Relaxed point defects in IrSb (P63/mmc)

Each is one defect in a periodic cell, named by the atoms that it adds and removes. Nearby atoms may have rearranged, and its site needn't be the most stable one. Unless it was free, the lattice is the bulk crystal's, which may come from another functional.

One interstitial H atom (HIr6Sb6), relaxed in r2SCAN with the lattice free:
13
Lattice="0.087 -0.1507 5.5275 5.9699 3.4466 0 -6.1503 3.7595 -0.1941" pbc="T T T"
Ir -0.343 7.044 -0.135
Ir 2.095 3.347 -0.035
Sb 1.777 5.878 1.05
Sb -0.078 2.367 1.32
Sb 3.89 2.217 1.59
Ir -2.31 3.557 2.581
Ir 1.858 3.758 2.675
Ir 0.07 0.084 2.791
Sb -0.27 4.853 3.762
Sb -1.963 1.177 4.084
H 1.207 3.008 4.084
Sb -4.084 4.565 4.212
Ir -1.894 3.485 5.376
